Relaxed point defects in ZnMo2O7 (P21)

Each is one defect in a periodic cell, named by the atoms that it adds and removes. Nearby atoms may have rearranged, and its site needn't be the most stable one. Unless it was free, the lattice is the bulk crystal's, which may come from another functional.

Nb in place of one Mo atom (Mo11NbO42Zn6, charge -1), loosely relaxed in r2SCAN:
60
Lattice="4.9457 0 8.4462 5.2569 -8.8428 0.6955 10.825 0 -6.3597" pbc="T T T"
O 12.595 -4.161 -5.089
O 10.6 -0.028 -5.042
O 9.069 -3.719 -3.435
Mo 12.754 -3.475 -3.389
Zn 11.447 -0.062 -3.239
O 12.005 -1.928 -3.074
O 14.349 -3.649 -2.673
O 11.725 -4.564 -2.487
O 9.6 -0.103 -2.376
O 9.352 -6.371 -1.941
Zn 9.853 -4.481 -1.75
O 12.245 -8.074 -1.54
Mo 8.658 -7.902 -1.477
O 14.514 -6.308 -1.31
Zn 15.142 -4.444 -1.039
O 17.492 -8.12 -0.879
Mo 13.823 -7.829 -0.831
O 8.133 -3.827 -0.841
O 5.438 -4.681 -0.706
O 13.381 -3.75 -0.066
O 7.534 -6.429 0.014
Mo 6.992 -4.782 0.067
O 10.638 -4.425 0.098
O 8.966 -8.635 0.246
O 12.655 -6.364 0.607
O 15.957 -4.509 0.698
Mo 12.221 -4.694 0.797
O 14.07 -8.552 0.921
O 18.19 -6.455 1.289
Mo 3.567 -0.231 1.356
Nb 17.618 -4.7 1.453
O 3.242 -1.91 1.536
O 19.293 -8.735 1.595
O 6.861 -4.178 1.81
Mo 8.733 -0.266 1.994
O 8.264 -1.929 2.065
O 12.186 -4.237 2.591
Mo 13.984 -0.318 2.66
O 10.303 -0.082 2.74
O 7.542 -8.203 2.836
O 10.326 -8.699 2.866
O 13.545 -1.995 2.856
Mo 7.156 -3.443 3.549
O 12.843 -8.207 3.627
O 6.443 -1.919 4.028
Zn 5.882 -0.043 3.983
O 18.058 -8.217 4.225
O 8.772 -3.655 4.16
Mo 12.443 -3.437 4.307
O 6.183 -4.585 4.418
Zn 11.184 -0.054 4.539
O 11.766 -1.906 4.801
O 4.068 -0.057 4.811
O 11.373 -4.525 5.152
O 9.342 -0.166 5.371
O 8.884 -6.311 5.531
Zn 9.49 -4.47 5.892
Mo 8.196 -7.759 6.242
O 12.003 -8.121 6.312
O 7.968 -3.685 6.853

Nb in place of one Mo atom (Mo11NbO42Zn6, charge +1), loosely relaxed in r2SCAN:
60
Lattice="4.9457 0 8.4462 5.2569 -8.8428 0.6955 10.825 0 -6.3597" pbc="T T T"
O 12.389 -4.308 -5.284
O 15.917 -8.731 -4.33
O 13.147 -8.208 -4.169
Mo 12.59 -3.516 -3.564
O 9.064 -3.598 -3.325
O 11.844 -1.987 -3.196
Zn 11.498 -0.057 -3.236
O 14.167 -3.634 -2.829
O 11.623 -4.623 -2.631
O 9.28 -6.439 -1.919
O 14.91 -8.737 -1.664
Zn 9.827 -4.556 -1.737
Mo 8.61 -7.995 -1.532
O 12.32 -7.86 -1.526
O 14.592 -6.084 -1.34
Zn 14.981 -4.115 -1.117
O 17.55 -8.138 -0.899
Mo 13.899 -7.599 -0.833
O 8.122 -4.056 -0.715
O 5.38 -4.7 -0.556
O 7.35 -6.682 -0.088
O 13.39 -3.533 -0.023
Mo 6.951 -5.014 0.126
O 10.716 -4.417 0.066
O 8.947 -8.747 0.189
O 16.001 -4.406 0.525
O 12.843 -6.191 0.663
Mo 12.276 -4.559 0.835
O 14.144 -8.438 0.934
O 17.868 -6.426 1.211
O 2.973 -2.091 1.305
Mo 3.564 -0.475 1.256
Mo 17.5 -4.747 1.362
O 19.265 -8.693 1.618
O 7.014 -4.542 1.932
Mo 8.793 -0.076 1.983
O 5.135 -0.418 2.066
O 8.485 -1.873 2.177
O 12.169 -4.112 2.63
Mo 14.049 -0.269 2.726
O 7.697 -8.355 2.848
O 13.698 -1.945 2.955
Nb 7.647 -3.307 3.263
O 15.523 -8.522 3.472
O 12.763 -8.148 3.509
Zn 5.829 -0.167 3.884
O 8.93 -4.061 4.215
O 5.964 -3.295 4.329
Mo 12.447 -3.387 4.379
O 6.656 -1.967 4.434
O 4.021 -0.337 4.703
O 11.714 -1.85 4.752
Zn 16.489 -8.785 5.321
O 11.454 -4.5 5.274
O 9.375 -0.196 5.317
O 9.109 -6.521 5.84
Zn 9.599 -4.631 6.019
O 11.998 -8.244 6.158
Mo 8.288 -8.003 6.226
O 7.936 -3.878 6.896

Nb in place of one Mo atom (Mo11NbO42Zn6, charge +3), loosely relaxed in r2SCAN:
60
Lattice="4.9457 0 8.4462 5.2569 -8.8428 0.6955 10.825 0 -6.3597" pbc="T T T"
O 12.349 -4.265 -5.311
O 15.917 -8.707 -4.294
O 13.151 -8.253 -4.13
Mo 12.581 -3.514 -3.579
O 9.061 -3.628 -3.36
O 11.852 -1.976 -3.25
Zn 11.498 -0.028 -3.222
O 14.163 -3.641 -2.837
O 11.597 -4.598 -2.624
O 9.332 -6.47 -1.885
Zn 9.81 -4.542 -1.757
O 14.921 -8.776 -1.645
Mo 8.631 -8.007 -1.498
O 12.312 -7.949 -1.49
O 14.55 -6.122 -1.305
Zn 14.854 -4.165 -1.109
O 17.544 -8.178 -0.877
Mo 13.89 -7.653 -0.808
O 8.086 -4.072 -0.817
O 5.38 -4.765 -0.534
O 7.397 -6.674 -0.05
O 13.306 -3.574 -0.019
Mo 6.97 -5.015 0.122
O 10.617 -4.424 0.052
O 8.971 -8.748 0.225
O 16.063 -4.293 0.398
O 12.735 -6.221 0.646
Mo 12.179 -4.593 0.827
O 14.178 -8.388 0.98
O 17.827 -6.38 1.186
Mo 17.497 -4.697 1.338
O 3.044 -2.106 1.324
Mo 3.589 -0.477 1.288
O 19.252 -8.659 1.653
O 7.085 -4.468 1.916
Mo 8.832 -0.005 2.032
O 5.153 -0.377 2.124
O 8.602 -1.821 2.236
O 12.102 -4.123 2.622
Mo 14.058 -0.281 2.752
O 7.686 -8.389 2.876
O 13.726 -1.971 2.978
Nb 7.746 -3.269 3.233
O 15.533 -8.397 3.534
O 12.767 -8.117 3.547
O 8.957 -4.059 4.239
Mo 12.428 -3.401 4.345
O 6.023 -3.209 4.374
O 6.646 -1.938 4.385
Zn 11.089 -8.827 4.588
O 11.682 -1.873 4.69
O 4.053 -0.296 4.736
Zn 16.466 -8.794 5.34
O 11.454 -4.508 5.288
O 9.347 -0.241 5.331
O 9.065 -6.497 5.849
Zn 9.622 -4.628 6.046
O 11.999 -8.218 6.196
Mo 8.28 -7.992 6.255
O 7.986 -3.854 6.92

Nb in place of one Mo atom (Mo11NbO42Zn6, atomic moments summing to 0.8 μB), loosely relaxed in r2SCAN:
60
Lattice="4.9457 0 8.4462 5.2569 -8.8428 0.6955 10.825 0 -6.3597" pbc="T T T"
O 12.507 -4.22 -5.182
O 10.606 -0.004 -4.998
O 13.101 -8.26 -4.159
O 9.119 -3.67 -3.471
Mo 12.698 -3.437 -3.461
Zn 11.468 -0.023 -3.199
O 11.962 -1.911 -3.043
O 14.273 -3.602 -2.752
O 11.711 -4.565 -2.571
O 9.623 -0.046 -2.357
O 9.336 -6.391 -1.982
Zn 9.867 -4.505 -1.798
O 12.268 -8.055 -1.516
Mo 8.594 -7.902 -1.534
O 14.528 -6.248 -1.317
Zn 15.102 -4.371 -1.08
O 17.503 -8.045 -0.855
Mo 13.842 -7.774 -0.821
O 8.204 -3.859 -0.834
O 5.424 -4.437 -0.631
O 7.382 -6.47 -0.174
O 13.44 -3.728 -0.069
Mo 7.011 -4.791 0.022
O 10.71 -4.436 0.042
O 8.854 -8.619 0.215
O 12.716 -6.341 0.629
Mo 12.264 -4.674 0.794
O 15.922 -4.502 0.768
O 14.117 -8.534 0.931
O 17.92 -6.421 1.345
Mo 3.5 -0.284 1.299
O 3.037 -1.942 1.429
Mo 17.495 -4.744 1.482
O 19.291 -8.66 1.62
O 7.072 -4.414 1.812
Mo 8.733 -0.225 1.99
O 8.261 -1.922 2.104
O 5.053 -0.059 2.083
O 12.175 -4.22 2.59
Mo 13.997 -0.306 2.711
O 10.265 0 2.779
O 7.57 -8.198 2.856
O 13.602 -1.98 2.852
O 12.806 -8.155 3.549
Nb 7.438 -3.4 3.463
Zn 5.838 -0.073 3.9
O 6.6 -1.837 4.193
O 8.999 -3.807 4.282
Mo 12.452 -3.498 4.332
O 6.072 -4.181 4.506
Zn 11.166 -0.097 4.606
O 3.996 -0.172 4.696
O 11.713 -1.975 4.767
O 11.523 -4.639 5.251
O 9.316 -0.191 5.379
O 9.023 -6.381 5.859
Zn 9.579 -4.494 6.002
O 11.967 -8.117 6.187
Mo 8.247 -7.883 6.258
O 7.84 -3.837 6.943

Nb in place of one Mo atom (Mo11NbO42Zn6, charge +2, atomic moments summing to 0.8 μB), loosely relaxed in r2SCAN:
60
Lattice="4.9457 0 8.4462 5.2569 -8.8428 0.6955 10.825 0 -6.3597" pbc="T T T"
O 11.933 -3.695 -5.113
O 10.65 -0.21 -4.981
O 9.086 -3.81 -3.504
Mo 12.611 -3.267 -3.356
O 14.23 -3.681 -2.848
O 12.101 -1.763 -2.683
Zn 16.79 -8.784 -2.479
O 11.628 -4.443 -2.525
O 9.703 -0.089 -2.381
O 9.194 -6.51 -2.128
Zn 9.811 -4.682 -1.809
O 12.322 -8.17 -1.498
O 14.524 -6.332 -1.178
Zn 14.859 -4.383 -1.145
O 17.69 -8.088 -0.786
Mo 13.891 -7.906 -0.79
O 8.221 -3.907 -0.833
O 5.431 -4.348 -0.656
O 7.273 -6.43 -0.235
O 13.122 -4.01 -0.149
Mo 6.997 -4.762 0.045
O 10.556 -5.073 0.082
O 8.698 -8.636 0.205
O 15.713 -3.887 0.592
Mo 12.117 -5.011 0.838
O 12.835 -6.63 0.885
O 14.104 -0.009 0.886
O 14.31 -8.682 0.971
O 17.805 -6.313 1.313
Mo 3.461 -0.245 1.304
O 2.952 -1.883 1.534
Nb 16.429 -4.808 1.924
O 7.212 -4.363 1.891
O 5.076 -0.028 1.945
O 15.063 -6.086 2.51
O 12.046 -4.314 2.531
Mo 14.307 -7.789 2.569
Mo 14.063 -0.516 2.69
O 13.67 -2.193 2.82
O 7.594 -8.098 2.895
O 12.829 -7.897 3.436
O 15.43 -8.659 3.532
Mo 7.194 -3.715 3.644
O 6.851 -2.015 3.608
Zn 6.045 -0.203 3.644
O 18.079 -8.471 4.221
Mo 12.448 -3.597 4.263
O 5.92 -4.519 4.477
O 4.143 -0.476 4.498
O 8.662 -4.001 4.572
Zn 11.191 -0.198 4.624
O 11.715 -2.077 4.697
O 11.499 -4.755 5.153
O 9.365 -0.308 5.429
Zn 9.732 -4.802 5.989
O 11.97 -8.396 6.09
O 9.287 -6.679 6.053
Mo 8.494 -8.22 6.182
Mo 13.501 -8.042 6.853
O 7.554 -5.081 7.551

Cu in place of one Zn atom (CuMo12O42Zn5, charge +1), loosely relaxed in r2SCAN:
60
Lattice="4.9457 0 8.4462 5.2569 -8.8428 0.6955 10.825 0 -6.3597" pbc="T T T"
O 12.459 -4.137 -5.266
O 15.961 -8.738 -4.144
O 13.157 -8.261 -4.09
O 9.059 -3.733 -3.502
Mo 12.695 -3.459 -3.497
O 12.022 -1.926 -3.111
O 14.309 -3.651 -2.833
O 11.693 -4.579 -2.611
Cu 16.724 -8.62 -2.468
O 9.832 -0.104 -2.376
O 9.232 -6.348 -2.045
Zn 9.87 -4.498 -1.822
O 12.42 -8.258 -1.457
Mo 8.564 -7.841 -1.467
O 14.58 -6.345 -1.325
Zn 15.097 -4.428 -1.197
O 17.468 -8.15 -0.828
Mo 13.962 -7.869 -0.77
O 8.257 -3.759 -0.836
O 5.476 -4.289 -0.747
O 7.358 -6.321 -0.16
O 13.379 -3.859 -0.21
O 10.705 -4.681 0.022
Mo 7.013 -4.632 0.007
O 8.784 -8.434 0.352
O 12.823 -6.473 0.623
O 15.916 -4.364 0.629
Mo 12.287 -4.815 0.731
O 14.264 -8.632 0.931
O 17.803 -6.396 1.272
Mo 17.441 -4.697 1.412
O 3.106 -1.839 1.412
Mo 3.446 -0.166 1.39
O 19.38 -8.499 1.715
O 6.962 -4.172 1.802
Mo 8.82 -0.284 2.034
O 8.423 -1.958 2.163
O 12.255 -4.2 2.483
Mo 14.091 -0.227 2.787
O 10.231 -8.728 2.862
O 13.728 -1.897 2.857
O 7.468 -8.147 3.059
O 12.818 -8.255 3.546
O 15.573 -8.825 3.578
Mo 7.173 -3.476 3.553
Zn 5.913 -0.077 3.903
O 6.429 -1.956 3.974
O 8.746 -3.697 4.281
Mo 12.422 -3.54 4.252
O 6.143 -4.602 4.391
O 11.712 -2.002 4.665
Zn 11.155 -0.135 4.67
O 4.024 -0.129 4.79
O 11.396 -4.657 5.101
O 9.358 -0.14 5.567
O 8.961 -6.362 5.84
Zn 9.54 -4.454 5.931
O 11.962 -8.184 6.247
Mo 8.239 -7.862 6.305
O 7.85 -3.838 6.913

Cu in place of one Zn atom (CuMo24O84Zn11, charge -1), relaxed in r2SCAN:
120
Lattice="-4.9457 8.8428 -8.4462 -4.9457 -8.8428 -8.4462 -10.825 8.8428 6.3597" pbc="T T T"
O -10.081 -0.056 -15.559
Cu -9.237 -0.033 -13.705
O -8.654 -1.931 -13.507
O -11.117 -0.171 -12.896
O -11.405 2.48 -12.495
Zn -10.857 4.338 -12.335
O -8.447 0.742 -12.02
Mo -12.117 0.945 -12.043
Mo -6.872 0.96 -11.343
O -12.518 5.053 -11.344
O -15.267 4.418 -11.214
O -7.266 5.05 -10.651
O -7.269 -3.793 -10.634
O -13.301 2.48 -10.578
Mo -13.712 4.151 -10.46
O -10.013 4.414 -10.522
O -11.875 0.228 -10.278
O -8.042 2.473 -9.89
Mo -8.458 4.145 -9.769
O -6.63 0.219 -9.58
Mo -17.212 8.555 -9.202
O -17.645 6.871 -9.071
O -13.78 4.665 -8.676
Mo -11.941 -0.283 -8.509
Mo -11.947 8.566 -8.501
O -15.646 8.819 -8.457
O -12.357 6.889 -8.374
O -18.393 9.466 -8.34
O -8.53 -4.185 -7.98
O -8.541 4.646 -7.986
Mo -6.687 -0.285 -7.811
O -10.385 -0.011 -7.76
Mo -6.695 8.539 -7.817
O -7.104 -1.963 -7.676
O -7.126 6.855 -7.681
O -10.396 8.84 -7.749
O -13.137 0.624 -7.632
O -13.143 9.463 -7.62
O -5.128 -0.011 -7.062
O -7.879 0.623 -6.929
O -17.178 5.178 -6.924
Mo -13.534 5.384 -6.935
O -7.864 9.47 -6.914
Zn -14.834 8.779 -6.639
O -14.235 6.91 -6.477
Mo -8.278 5.398 -6.255
Mo -8.277 -3.453 -6.244
O -11.947 5.151 -6.244
O -14.555 4.267 -6.074
Zn -9.548 -0.055 -5.944
Zn -9.532 8.799 -5.936
O -8.988 -1.929 -5.787
O -9 6.913 -5.783
O -16.675 8.666 -5.846
O -6.696 -3.693 -5.544
O -6.704 5.151 -5.548
O -16.99 11.336 -5.454
O -9.309 -4.564 -5.386
O -9.308 4.278 -5.395
Zn -16.427 4.375 -5.284
Zn -16.426 13.191 -5.28
Zn -4.29 -0.052 -5.249
O -3.729 -1.927 -5.1
O -11.402 -0.153 -5.143
O -11.406 8.705 -5.137
O -14.018 0.727 -4.98
O -14.014 9.575 -4.988
O -4.047 -4.562 -4.693
O -11.719 2.488 -4.722
O -4.047 4.277 -4.706
O -11.729 11.342 -4.745
Zn -11.16 4.361 -4.588
Zn -11.167 13.214 -4.577
O -6.147 -0.145 -4.435
O -8.755 0.735 -4.284
Mo -12.433 0.957 -4.28
O -8.777 9.581 -4.274
Mo -12.438 9.819 -4.282
O -6.466 2.497 -4.03
Zn -5.882 4.376 -3.901
O -3.504 0.731 -3.591
Mo -7.175 0.971 -3.58
O -12.828 5.05 -3.594
O -12.831 13.897 -3.595
O -15.58 4.427 -3.467
O -15.582 13.259 -3.471
Mo -1.919 0.961 -2.889
O -13.62 2.476 -2.852
O -7.567 5.044 -2.903
O -10.317 4.422 -2.771
O -13.605 11.31 -2.843
Mo -14.027 4.15 -2.717
Mo -14.028 12.99 -2.713
O -12.209 0.238 -2.554
O -12.192 9.077 -2.542
O -8.353 2.47 -2.148
O -5.072 4.42 -2.067
Mo -8.762 4.148 -2.023
O -6.937 0.244 -1.838
O -3.108 2.47 -1.455
Mo -3.518 4.145 -1.318
O -1.698 0.233 -1.166
O -14.11 13.5 -0.951
O -14.09 4.665 -0.934
Mo -12.252 8.565 -0.762
O -12.666 6.889 -0.632
O -8.832 4.66 -0.242
O -10.697 8.835 -0.014
O -7.414 6.882 0.065
O -13.443 9.467 0.119
Mo -13.844 5.39 0.809
Mo -13.826 14.258 0.814
O -12.26 5.158 1.506
Mo -8.586 5.391 1.5
Zn -9.858 8.789 1.806
O -9.3 6.913 1.955
O -7.004 5.153 2.201
O -9.617 4.278 2.352
O -11.715 8.694 2.602
O -12.028 11.335 3.037

Cu in place of one Zn atom (CuMo24O84Zn11, atomic moments summing to 1 μB), loosely relaxed in r2SCAN:
120
Lattice="-4.9457 8.8428 -8.4462 -4.9457 -8.8428 -8.4462 -10.825 8.8428 6.3597" pbc="T T T"
O -10.063 -0.026 -15.473
Cu -9.254 0.125 -13.732
O -8.678 -1.926 -13.56
O -11.005 -0.085 -12.901
O -11.412 2.528 -12.484
Zn -10.854 4.4 -12.329
O -8.453 0.701 -12.058
Mo -12.082 0.988 -12.033
Mo -6.879 0.96 -11.332
O -12.525 5.065 -11.34
O -15.266 4.418 -11.212
O -7.271 -3.794 -10.639
O -13.287 2.477 -10.599
O -7.271 5.041 -10.649
Mo -13.712 4.15 -10.462
O -10.019 4.429 -10.513
O -11.855 0.251 -10.294
O -8.069 2.463 -9.914
Mo -8.466 4.143 -9.768
O -6.645 0.248 -9.583
Mo -17.23 8.583 -9.184
O -17.614 6.91 -9.082
O -13.778 4.665 -8.681
Mo -11.941 -0.271 -8.508
Mo -11.944 8.569 -8.497
O -12.359 6.894 -8.369
O -15.683 8.866 -8.429
O -18.446 9.467 -8.287
O -8.527 -4.175 -7.981
O -8.529 4.658 -7.988
Mo -6.693 -0.27 -7.801
Mo -6.67 8.552 -7.795
O -7.109 -1.945 -7.672
O -10.393 -0.003 -7.747
O -7.101 6.883 -7.677
O -10.392 8.842 -7.746
O -13.135 0.629 -7.628
O -13.142 9.471 -7.623
O -5.138 -0.001 -7.05
O -7.885 0.633 -6.918
O -17.212 5.175 -6.93
Mo -13.541 5.39 -6.939
O -7.869 9.45 -6.922
Zn -14.807 8.791 -6.631
O -14.249 6.917 -6.486
Mo -8.284 -3.447 -6.242
O -11.96 5.155 -6.238
Mo -8.284 5.38 -6.243
O -14.57 4.277 -6.083
Zn -9.554 -0.05 -5.932
Zn -9.543 8.785 -5.934
O -8.997 -1.924 -5.786
O -8.992 6.908 -5.791
O -16.655 8.697 -5.806
O -6.7 -3.675 -5.545
O -6.707 5.145 -5.542
O -9.31 -4.563 -5.385
O -9.316 4.268 -5.387
O -17.002 11.329 -5.433
Zn -16.431 4.377 -5.282
Zn -16.427 13.201 -5.28
Zn -4.292 -0.047 -5.237
O -3.732 -1.922 -5.09
O -11.408 -0.14 -5.117
O -11.395 8.705 -5.121
O -14.018 0.739 -4.974
O -14.009 9.579 -4.976
O -4.055 -4.559 -4.691
O -11.731 2.499 -4.721
O -4.066 4.264 -4.685
O -11.72 11.341 -4.726
Zn -11.17 4.373 -4.578
Zn -11.166 13.217 -4.578
O -6.147 -0.144 -4.427
O -8.76 0.734 -4.273
Mo -12.441 0.975 -4.266
O -8.708 9.554 -4.284
Mo -12.432 9.819 -4.269
O -6.472 2.495 -4.026
Zn -5.909 4.37 -3.879
O -3.495 0.73 -3.574
Mo -7.178 0.97 -3.573
O -12.839 5.056 -3.592
O -12.836 13.895 -3.593
O -15.587 4.428 -3.466
O -15.585 13.259 -3.468
Mo -1.916 0.972 -2.871
O -7.581 5.051 -2.895
O -13.626 2.481 -2.84
O -10.328 4.421 -2.764
O -13.614 11.318 -2.841
Mo -14.036 4.157 -2.712
Mo -14.032 12.994 -2.709
O -12.214 0.262 -2.515
O -12.193 9.091 -2.528
O -8.361 2.474 -2.144
O -5.075 4.413 -2.06
Mo -8.774 4.149 -2.015
O -6.936 0.246 -1.83
O -3.1 2.47 -1.441
Mo -3.519 4.146 -1.316
O -1.662 0.244 -1.124
O -14.099 4.672 -0.93
O -14.103 13.523 -0.941
Mo -12.256 8.572 -0.747
O -12.671 6.896 -0.619
O -8.837 4.669 -0.235
O -10.702 8.841 0.002
O -7.412 6.898 0.068
O -13.448 9.473 0.134
Mo -13.849 5.397 0.812
Mo -13.866 14.237 0.825
O -12.267 5.154 1.511
Mo -8.592 5.391 1.508
Zn -9.858 8.792 1.813
O -9.3 6.917 1.961
O -7.01 5.155 2.206
O -9.623 4.276 2.359
O -11.711 8.701 2.632
O -12.033 11.338 3.034

Ag in place of one Zn atom (AgMo12O42Zn5, charge -1), loosely relaxed in r2SCAN:
60
Lattice="4.9457 0 8.4462 5.2569 -8.8428 0.6955 10.825 0 -6.3597" pbc="T T T"
O 10.657 -0.087 -5.302
O 12.447 -4.071 -5.214
O 13.191 -8.222 -4.163
O 9.076 -3.688 -3.458
Mo 12.793 -3.433 -3.413
O 12.13 -1.978 -2.803
O 14.387 -3.743 -2.732
Ag 16.65 -8.664 -2.554
O 11.739 -4.613 -2.646
O 9.285 -0.269 -2.344
O 9.287 -6.38 -1.978
Zn 9.907 -4.518 -1.833
O 12.071 -7.988 -1.514
Mo 8.597 -7.927 -1.55
O 14.529 -6.437 -1.241
Zn 15.142 -4.583 -1.1
Mo 13.677 -7.906 -0.798
O 8.23 -3.846 -0.809
O 17.522 -7.834 -0.731
O 5.479 -4.419 -0.631
O 7.428 -6.416 -0.059
O 13.503 -3.837 -0.053
O 10.733 -4.388 -0.013
Mo 7.04 -4.736 0.087
O 8.912 -8.678 0.155
O 12.615 -6.377 0.687
O 16.027 -4.533 0.685
Mo 12.253 -4.69 0.796
O 13.958 -8.631 0.96
Mo 3.6 -0.273 1.278
O 19.211 -8.714 1.532
O 18.126 -6.285 1.465
Mo 17.572 -4.645 1.501
O 3.043 -1.908 1.537
O 7.007 -4.22 1.868
Mo 8.743 -0.276 2.039
O 5.192 -0.107 1.992
O 8.328 -1.952 2.189
O 12.133 -4.191 2.576
Mo 13.98 -0.339 2.623
O 10.339 -0.005 2.71
O 7.801 -8.028 2.765
O 13.551 -2.018 2.829
Mo 7.192 -3.466 3.61
O 12.848 -8.203 3.655
Zn 5.876 -0.082 3.882
O 6.436 -1.961 4.068
O 8.773 -3.648 4.322
Mo 12.446 -3.403 4.295
O 6.196 -4.619 4.446
Zn 11.179 -0.01 4.537
O 4.001 -0.076 4.583
O 11.76 -1.876 4.787
O 11.407 -4.494 5.172
O 9.269 -0.181 5.275
O 9.09 -6.275 5.845
Zn 9.566 -4.401 6.004
Mo 8.302 -7.789 6.231
O 11.93 -8.154 6.264
O 7.913 -3.689 6.981

Ag in place of one Zn atom (AgMo24O84Zn11, charge +1), relaxed in r2SCAN:
120
Lattice="-4.9457 8.8428 -8.4462 -4.9457 -8.8428 -8.4462 -10.825 8.8428 6.3597" pbc="T T T"
O -10 -0.014 -15.563
Ag -9.286 0.354 -13.751
O -8.656 -2.009 -13.538
O -11.054 -0.066 -12.931
O -11.477 2.532 -12.54
Zn -10.844 4.407 -12.347
O -8.518 0.847 -11.988
Mo -12.16 1.025 -12.007
Mo -6.86 0.996 -11.305
O -12.537 5.023 -11.342
O -15.259 4.352 -11.204
O -7.285 -3.813 -10.641
O -13.257 2.411 -10.627
O -7.283 5.035 -10.641
Mo -13.706 4.095 -10.462
O -10.023 4.387 -10.528
O -11.857 0.225 -10.326
O -8.041 2.455 -9.889
Mo -8.473 4.132 -9.762
O -6.602 0.241 -9.611
Mo -17.21 8.701 -9.191
O -17.608 7.048 -9.08
O -13.759 4.611 -8.69
Mo -11.933 -0.28 -8.521
Mo -11.936 8.549 -8.512
O -12.368 6.878 -8.396
O -15.663 8.949 -8.441
O -18.4 9.685 -8.27
O -8.523 -4.19 -7.975
O -8.542 4.657 -7.986
Mo -6.682 -0.288 -7.813
O -10.389 -0.002 -7.756
Mo -6.684 8.54 -7.813
O -10.378 8.804 -7.751
O -7.107 -1.955 -7.685
O -7.09 6.875 -7.691
O -13.131 0.618 -7.65
O -13.128 9.447 -7.626
O -5.133 -0.033 -7.057
Mo -13.536 5.384 -6.954
O -7.869 0.614 -6.931
O -17.193 5.139 -6.939
O -7.864 9.419 -6.911
Zn -14.789 8.787 -6.635
O -14.279 6.906 -6.528
Mo -8.29 -3.458 -6.241
O -11.957 5.185 -6.243
Mo -8.287 5.353 -6.235
O -14.548 4.271 -6.084
Zn -9.553 -0.055 -5.939
O -16.718 8.736 -5.869
Zn -9.609 8.731 -5.931
O -9.006 -1.933 -5.803
O -8.981 6.89 -5.788
O -6.7 5.125 -5.554
O -6.702 -3.672 -5.544
O -9.309 -4.573 -5.372
O -9.312 4.246 -5.373
Zn -16.421 4.386 -5.28
O -16.912 11.336 -5.331
Zn -16.403 13.259 -5.256
Zn -4.295 -0.059 -5.239
O -3.736 -1.939 -5.074
O -11.411 -0.107 -5.116
O -11.439 8.692 -5.114
O -14.018 0.77 -5
O -14.058 9.57 -4.971
O -11.747 2.538 -4.776
O -4.052 -4.586 -4.706
O -11.75 11.327 -4.729
O -4.059 4.18 -4.648
Zn -11.167 4.405 -4.574
Zn -11.171 13.199 -4.591
O -6.15 -0.149 -4.435
O -8.764 0.725 -4.284
Mo -12.445 1.023 -4.293
O -8.752 9.521 -4.285
Mo -12.474 9.813 -4.265
O -6.486 2.485 -4.04
Zn -5.91 4.352 -3.869
O -3.499 0.752 -3.593
Mo -7.185 0.962 -3.581
O -12.821 5.101 -3.59
O -12.809 13.903 -3.587
O -15.572 4.504 -3.477
O -15.572 13.337 -3.453
Mo -1.931 0.984 -2.875
O -13.635 2.522 -2.878
O -7.578 5.042 -2.9
O -13.642 11.338 -2.85
O -10.326 4.411 -2.762
Mo -14.026 4.202 -2.724
Mo -14.021 13.022 -2.709
O -12.181 0.343 -2.511
O -12.226 9.101 -2.525
O -8.358 2.467 -2.141
Mo -8.771 4.143 -2.014
O -5.077 4.385 -2.046
O -6.932 0.235 -1.836
O -3.09 2.446 -1.43
Mo -3.52 4.124 -1.308
O -1.702 0.207 -1.123
O -14.087 4.68 -0.932
O -14.069 13.557 -0.937
Mo -12.265 8.575 -0.743
O -12.672 6.899 -0.596
O -8.835 4.668 -0.233
O -10.712 8.859 0.003
O -7.396 6.892 0.066
O -13.456 9.474 0.142
Mo -13.844 5.389 0.815
Mo -13.869 14.157 0.858
O -12.267 5.142 1.525
Mo -8.588 5.39 1.505
Zn -9.863 8.789 1.807
O -9.292 6.92 1.952
O -7.003 5.152 2.198
O -9.615 4.281 2.373
O -11.716 8.711 2.644
O -12.035 11.345 3.041
